Relaxed structures: amorphous Ge34Ga15S51

A learned potential made each cell by melting and quenching, and set its density. DFT then relaxed only the atoms.

A cell of the glass (Ga12Ge27S41), relaxed in r2SCAN-D3:
80
Lattice="12.4301 0 0 0 12.4301 0 0 0 12.4301" pbc="T T T"
S 0.454 10.258 0.22
Ge 11.433 6.61 0.443
S 7.28 2.723 0.649
Ga 3.462 6.183 0.877
Ge 10.967 9.18 0.85
Ge 11.888 1.168 1.031
S 8.91 6.119 1.001
Ga 9.206 3.869 1.057
Ga 5.858 4.394 1.372
S 6.367 11.776 1.397
S 3.609 3.911 1.468
Ge 1.789 11.487 1.943
S 9.863 0.372 2.003
Ga 7.558 0.986 2.308
S 6.868 8.562 2.43
S 12.314 6.324 2.651
S 0.557 2.504 2.843
S 3.49 7.331 2.951
Ge 10.411 10.726 3.048
Ge 3.341 9.746 3.119
Ge 5.784 10.421 3.089
S 9.627 3.685 3.331
Ga 8.715 5.827 3.271
S 3.685 0.927 3.387
Ga 11.811 4.287 3.488
S 6.446 5.124 3.515
Ge 2.78 3.035 3.668
Ge 5.65 7.226 3.682
S 0.187 11.428 3.688
S 7.107 2.018 4.223
S 9.291 7.32 4.779
Ge 11.584 7.326 4.856
Ge 5.281 0.978 5.045
S 2.844 9.589 5.335
Ge 6.383 11.181 5.319
S 8.703 11.322 5.267
S 11.954 4.936 5.695
Ge 0.656 10.186 5.748
S 5.725 7.289 5.865
S 10.907 1.567 6.315
S 4.749 4.044 6.732
S 8.119 4.079 6.806
Ga 10.394 3.783 6.886
Ge 2.546 4.917 6.895
Ge 5.434 9.379 6.867
Ge 9.076 0.244 7.043
S 1.669 12.202 7.066
Ge 4.708 1.764 7.379
Ge 7.349 1.966 7.59
S 11.071 7.907 7.701
Ga 0.198 1.275 7.871
S 7.63 9.35 8.047
Ge 8.931 7.38 8.226
S 1.411 3.162 8.308
Ge 4.083 8.177 8.922
Ge 5.202 4.843 8.987
Ge 9.882 11.306 9.047
Ga 2.762 11.518 8.98
S 5.023 11.541 9.034
S 10.723 4.392 9.073
Ge 8.23 4.973 9.089
S 3.13 5.992 9.056
S 2.039 9.301 9.356
Ge 11.267 9.153 9.627
S 11.466 0.615 9.78
S 7.897 2.24 9.832
Ga 10.133 2.453 10.141
S 4.567 2.988 10.286
Ga 7.563 9.465 10.42
Ge 2.239 2.894 10.6
S 9.353 7.943 10.552
S 2.385 0.398 10.827
S 8.496 11.479 10.825
Ge 4.832 0.398 11.007
Ge 5.396 8.432 11.123
Ga 2.134 8.995 11.695
S 1.717 6.821 12.087
S 10.932 3.077 12.264
S 5.493 6.159 12.294
S 4.128 9.845 12.352

A cell of the glass (Ga12Ge27S40), relaxed in r2SCAN-D3:
79
Lattice="12.3756 0 0 0 12.3756 0 0 0 12.3756" pbc="T T T"
S 7.96 4.495 0.144
Ge 1.138 2.057 0.178
Ge 4.777 8.528 0.35
S 1.774 4.319 0.485
S 1.352 7.782 0.641
Ge 8.561 11.989 0.662
Ge 10.267 8.945 1.293
S 5.922 1.891 1.378
S 2.86 0.824 1.545
Ge 10.214 1.438 1.543
Ge 1.258 11.398 1.64
S 6.821 7.477 2.299
Ge 0.407 9.062 2.276
S 11.726 0.015 2.623
S 4.483 5.073 2.567
Ge 2.014 5.029 2.806
S 9.279 10.309 2.991
S 5.639 11.017 3.039
Ge 5.879 3.285 3.051
Ga 7.174 9.426 3.364
Ge 3.645 9.934 3.351
S 7.984 3.986 3.592
Ge 2.765 1.439 3.75
Ge 9.518 2.132 3.902
S 1.33 3.127 3.926
Ga 5.569 6.665 3.968
Ge 0.656 7.401 4.358
S 10.775 7.289 4.529
S 4.766 2.307 4.767
Ge 2.191 11.7 4.84
Ge 12.19 0.349 4.942
S 8.159 0.648 4.865
Ga 9.969 9.314 4.992
S 4.279 8.296 5.077
S 7.738 8.757 5.503
S 5.987 5.547 5.93
Ge 3.868 4.438 6.043
Ge 8.157 4.498 5.989
S 11.107 10.799 6.308
Ga 5.792 9.32 6.57
Ge 7.759 1.998 6.659
S 1.324 7.997 6.679
S 5.237 11.505 6.775
Ge 3.161 0.299 6.941
S 0.836 2.574 7.644
S 10.899 5.559 7.579
Ga 0.359 9.838 7.625
S 9.875 1.747 7.723
Ga 6.611 0.364 8.169
S 4.393 3.723 8.151
Ga 0.225 6.741 8.34
Ga 11.248 3.518 8.377
S 1.887 11.343 8.423
S 8.276 11.02 8.508
S 6.2 8.268 8.553
Ga 2.358 3.558 9.022
S 7.753 4.387 9.176
Ge 4.188 7.219 9.383
Ge 9.989 12.37 9.434
Ge 0.678 0.766 9.498
S 12.113 8.705 9.587
S 1.558 5.613 9.867
Ge 7.497 9.458 10.143
Ge 6.039 1.343 10.404
S 8.926 7.768 10.537
S 2.565 1.864 10.57
S 3.558 9.174 10.558
S 11.214 3.315 10.686
Ga 8.923 3.372 10.809
Ga 7.528 6.025 10.762
S 8.372 1.071 10.969
Ga 1.394 9.182 11.21
S 5.363 6.612 11.389
S 5.018 11.952 11.429
Ge 12.34 5.445 11.719
S 1.02 11.359 11.785
Ge 5.664 3.464 12.012
S 10.112 10.627 12.088
Ge 6.497 10.539 12.265

A cell of the glass (Ga12Ge27S41), relaxed in r2SCAN-D3:
80
Lattice="12.4301 0 0 0 12.4301 0 0 0 12.4301" pbc="T T T"
S 4.313 3.232 0.06
Ga 11.177 2.918 0.348
S 9.876 1.051 0.699
S 0.206 11.012 0.878
S 3.606 11.926 0.899
Ga 2.308 10.013 1.011
Ga 1.544 0.499 1.233
Ge 7.482 1.668 1.239
Ga 12.316 6.409 1.391
S 8.825 9.706 1.63
Ga 3.148 7.2 1.736
S 10.922 4.552 1.864
S 5.189 6.243 1.949
Ge 6.781 10.664 1.867
S 1.795 5.449 2.069
Ge 10.026 0.187 2.866
S 11.442 7.945 2.866
S 8.295 5.969 3.019
S 2.632 9.042 3.085
S 7.739 0.078 3.168
Ge 12.233 11.269 3.208
S 1.133 0.682 3.419
Ga 6.536 7.1 3.738
Ge 12.191 3.579 3.774
S 6.062 9.31 4.015
S 10.223 2.083 4.114
Ga 9.989 6.713 4.28
Ge 0.577 8.951 4.371
Ge 4.245 4.176 4.788
S 11.44 5.306 5.424
S 4.925 6.42 5.379
S 8.927 8.164 5.615
Ge 1.154 6.381 5.657
S 8.123 3.885 5.805
Ge 5.962 0.25 5.986
S 2.115 4.243 6.062
Ge 5.907 10.111 6.126
Ga 9.158 1.952 6.216
S 11.17 10.769 6.632
S 3.516 9.691 6.726
S 1.675 0.601 6.826
S 5.081 3.103 6.773
S 8.057 0.179 6.96
Ge 5.87 6.477 7.501
S 10.918 2.054 7.71
Ge 6.968 4.277 7.661
Ga 12.106 0.038 7.772
Ge 9.236 7.951 7.816
Ge 3.043 11.67 7.82
Ga 3.401 4.072 7.96
Ge 6.865 8.769 8.019
Ge 1.005 7.544 8.083
Ge 11.463 9.076 8.053
S 5.044 0.066 8.202
S 9.308 5.731 8.355
S 4.096 6.035 8.871
Ge 3.119 8.811 9.022
S 2.65 2.662 9.573
Ge 7.095 2.78 9.748
S 2.215 10.835 9.701
Ge 9.768 1.35 9.759
S 0.281 6.406 9.891
Ge 5.413 9.511 9.997
S 11.882 12.25 10.071
Ge 11.248 10.017 10.276
S 9.066 10.347 10.431
Ge 4.696 2.117 10.516
Ga 9.25 5.369 10.56
S 10.741 3.581 10.67
Ge 4.847 12.077 11.203
S 7.321 4.443 11.453
Ge 12.063 7.76 11.626
Ge 2.233 4.059 11.667
S 6.196 8.336 11.763
Ge 5.282 5.74 11.935
S 9.768 7.027 11.981
Ga 8.416 8.908 12.019
S 2.716 8.258 12.129
S 6.948 12.419 12.06
S 0.878 2.162 12.326

A cell of the glass (Ga12Ge27S40), relaxed in r2SCAN-D3:
79
Lattice="12.3756 0 0 0 12.3756 0 0 0 12.3756" pbc="T T T"
S 3.396 4.95 0.03
Ge 7.343 1.395 0.363
S 11.031 10.887 0.56
S 1.749 1.685 1.021
S 1.608 8.517 1.08
Ge 0.242 4.929 1.209
Ge 6.575 11.153 1.154
S 10.749 6.148 1.267
S 4.325 11.408 1.326
S 5.249 7.739 1.395
Ge 12.045 2.416 1.581
S 8.573 2.727 1.942
Ga 3.644 9.237 1.851
Ge 0.021 9.855 1.916
Ge 7.351 4.853 2.618
Ge 4.351 2.769 2.772
S 1.127 11.456 2.941
S 7.142 9.468 2.992
Ge 1.622 5.634 3.314
Ga 10.698 6.526 3.48
S 11.027 8.919 3.544
S 9.429 12.206 3.511
Ge 4.087 0.232 3.674
Ge 8.131 1.769 4.033
S 11.939 2.184 4.058
S 6.154 3.542 4.105
S 3.801 9.37 4.158
S 2.861 3.882 4.343
Ge 5.72 7.851 4.367
S 8.707 5.923 4.523
Ge 7.902 10.954 4.46
S 6.32 0.274 4.562
S 12.247 5.577 4.749
Ge 2.137 7.826 4.672
Ge 0.053 12.01 4.929
Ge 0.115 9.301 5.318
Ga 1.376 2.592 5.531
Ge 10.058 2.626 5.528
S 2.07 0.48 5.803
S 8.423 10.08 6.37
Ge 9.263 4.81 6.555
S 3.086 7.234 6.648
Ga 6.427 8.93 6.573
S 11.319 8.058 6.783
S 10.602 1.003 6.982
S 7.257 3.972 7.112
S 0.545 3.744 7.363
S 4.91 10.47 7.51
Ga 3.067 9.206 7.835
Ge 4.954 0.565 7.888
S 7.456 0.589 8.136
S 1.296 10.627 8.234
S 6.389 7.448 8.518
Ga 11.799 9.336 8.495
Ga 11.677 2.227 8.588
S 3.976 3.794 8.616
Ge 2.134 5.18 8.661
Ge 10.409 5.638 8.764
Ga 7.802 2.744 8.94
S 10.214 10.8 9.378
S 9.961 3.475 9.613
Ga 8.196 6.551 9.791
Ga 8.105 11.745 9.934
S 3.118 8.387 10.011
S 4.444 0.327 10.129
S 0.386 1.099 10.188
Ge 5.375 8.222 10.417
S 12.27 8.317 10.51
Ge 3.995 2.549 10.552
Ge 1.597 10.168 10.742
Ge 6.376 3.066 10.969
Ge 6.918 10 11.24
Ge 1.625 2.598 11.307
Ge 1.358 5.11 11.32
Ga 10.46 9.526 11.254
S 9.088 0.711 11.539
S 7.002 5.184 11.604
S 8.501 8.323 11.575
Ga 5.028 6.406 11.968

A cell of the glass (Ga12Ge27S41), relaxed in r2SCAN-D3:
80
Lattice="12.4301 0 0 0 12.4301 0 0 0 12.4301" pbc="T T T"
Ge 6.451 9.448 0.235
Ga 3.205 3.076 0.428
S 2.46 5.159 0.537
S 8.538 2.8 0.577
Ge 10.584 7.515 0.574
S 5.623 7.255 1
Ga 6.635 1.557 1.155
S 1.591 1.624 1.25
S 9.032 6.173 1.526
S 4.861 2.643 1.9
Ge 12.072 2.716 1.929
S 12.305 10.596 1.99
Ge 9.621 1.522 2.299
Ge 11.775 8.45 2.637
S 12.352 5.064 2.668
Ge 1.85 7.715 2.75
S 7.411 0.352 2.921
Ga 10.101 5.415 3.317
Ge 4.92 7.303 3.396
Ge 9.28 8.803 3.48
Ge 2.333 1.073 3.647
Ge 1.12 11.17 3.759
S 12.362 1.61 4.037
S 6.573 8.824 4.002
S 9.418 3.336 4.052
S 6.286 5.253 4.109
S 2.57 9.36 4.241
Ge 1.354 5.751 4.401
S 2.714 3.811 4.6
Ga 6.232 1.063 4.749
Ge 5.081 3.414 4.775
S 9.431 6.901 5.011
S 4.695 11.873 5.021
S 9.801 10.624 5.184
Ga 11.247 2.981 5.436
Ge 12.016 10.916 5.741
S 12.163 5.015 6.005
Ge 7.619 5.576 6.068
S 12.367 8.679 6.219
S 7.717 1.569 6.306
Ge 6.319 9.412 6.271
Ge 2.239 8.15 6.407
S 1.97 0.973 6.8
Ge 2.375 3.397 7.081
S 4.782 3.663 7.138
S 6.047 7.185 7.086
Ge 8.885 9.591 7.089
Ga 3.786 11.994 7.076
S 10.868 1.862 7.377
Ge 12.345 0.07 7.774
Ga 6.308 2.134 7.904
Ge 10.804 8.014 7.869
S 2.84 10.072 8.001
Ge 11.722 5.579 8.308
S 5.431 0.115 8.564
S 9.247 11.306 8.579
S 1.414 6.302 8.736
Ga 6.384 7.368 9.375
Ge 10.927 3.176 9.532
S 7.344 3.322 9.536
S 11.911 9.271 9.545
S 8.528 7.086 9.974
S 4.76 5.894 10.069
Ga 3.539 9.863 10.235
S 0.477 2.442 10.301
S 5.785 9.395 10.302
Ge 0.401 0.113 10.422
Ga 0.647 7.423 10.54
Ge 10.001 10.334 10.46
Ga 4.731 0.594 10.69
S 3.956 2.73 10.686
Ge 8.73 1.605 10.847
Ge 5.924 4.109 11.238
S 3.194 11.673 11.504
S 11.644 6.089 11.575
S 2.413 8.389 11.636
S 10.781 12.095 11.593
S 6.739 0.24 11.723
Ge 8.737 8.591 11.689
Ga 3.886 6.609 12.085

A cell of the glass (Ga12Ge27S41), relaxed in r2SCAN-D3:
80
Lattice="12.4301 0 0 0 12.4301 0 0 0 12.4301" pbc="T T T"
Ge 4.12 6.533 0.245
Ge 3.264 4.107 0.349
Ga 10.387 9.49 0.364
S 8.898 11.162 0.435
S 2.947 8.51 0.7
Ge 1.267 2.66 1.13
Ge 7.956 3.859 1.12
S 5.171 3.101 1.204
S 2.277 0.646 1.366
Ga 4.502 0.883 1.363
S 8.116 1.554 1.509
Ge 10.593 6.573 1.725
Ge 10.178 0.275 1.755
S 5.643 6.581 1.943
Ge 6.116 8.98 2.385
S 11.124 8.862 2.468
Ge 1.95 8.629 2.933
S 0.045 3.093 2.957
S 2.053 6.221 3.112
S 5.356 12.123 3.169
S 8.499 4.668 3.393
Ga 7.369 0.665 3.474
Ga 4.246 6.496 3.839
S 7.663 8.317 3.89
Ga 9.494 9.6 3.981
S 9.277 11.919 3.954
S 3.673 2.783 4.086
S 4.282 8.854 4.084
Ga 1.477 2.36 4.527
S 11.189 6.204 4.717
Ge 10.366 4.048 4.931
S 1.136 0.166 5.015
Ga 7.034 4.257 5.118
Ga 0.913 5.879 5.115
Ge 4.479 0.964 5.263
S 6.89 1.929 5.318
Ge 4.905 5.236 5.766
S 10.551 9.283 5.923
Ge 1.853 9.679 5.956
S 1.208 3.909 6.225
Ge 5.591 9.213 6.287
S 1.938 7.306 6.592
S 8.68 4.958 6.669
Ge 3.491 3.498 6.968
Ga 0.396 0.186 7.1
Ga 9.7 10.894 7.132
S 7.48 11.54 7.116
S 5.723 6.927 7.186
S 3.736 10.274 7.297
S 10.62 0.569 7.492
S 0.512 10.321 7.934
Ge 7.528 1.322 7.967
Ge 0.221 7.707 8.235
S 5.371 1.225 8.474
Ge 8.508 3.658 8.497
S 1.789 1.048 8.596
S 3.169 4.949 9
S 12.279 4.26 9.127
Ga 5.181 5.979 9.208
S 9.638 10.026 9.314
Ge 2.436 10.43 9.395
Ge 7.493 10.956 9.562
S 6.777 4.392 9.81
S 2.013 8.004 9.764
Ge 10.616 12.226 9.9
S 8.368 0.659 10.129
Ge 0.953 2.51 10.115
Ge 10.304 4.496 10.136
Ge 3.321 3.231 10.503
Ge 5.681 2.146 10.602
Ge 10.747 6.985 10.634
S 5.333 7.369 10.989
Ga 1.03 8.315 11.807
S 12.278 10.2 11.817
Ge 11.928 1.712 12.013
S 5.121 11.999 11.991
S 10.371 3.49 12.156
Ge 6.577 10.299 12.178
S 9.168 7.595 12.266
S 12.385 6.394 12.372
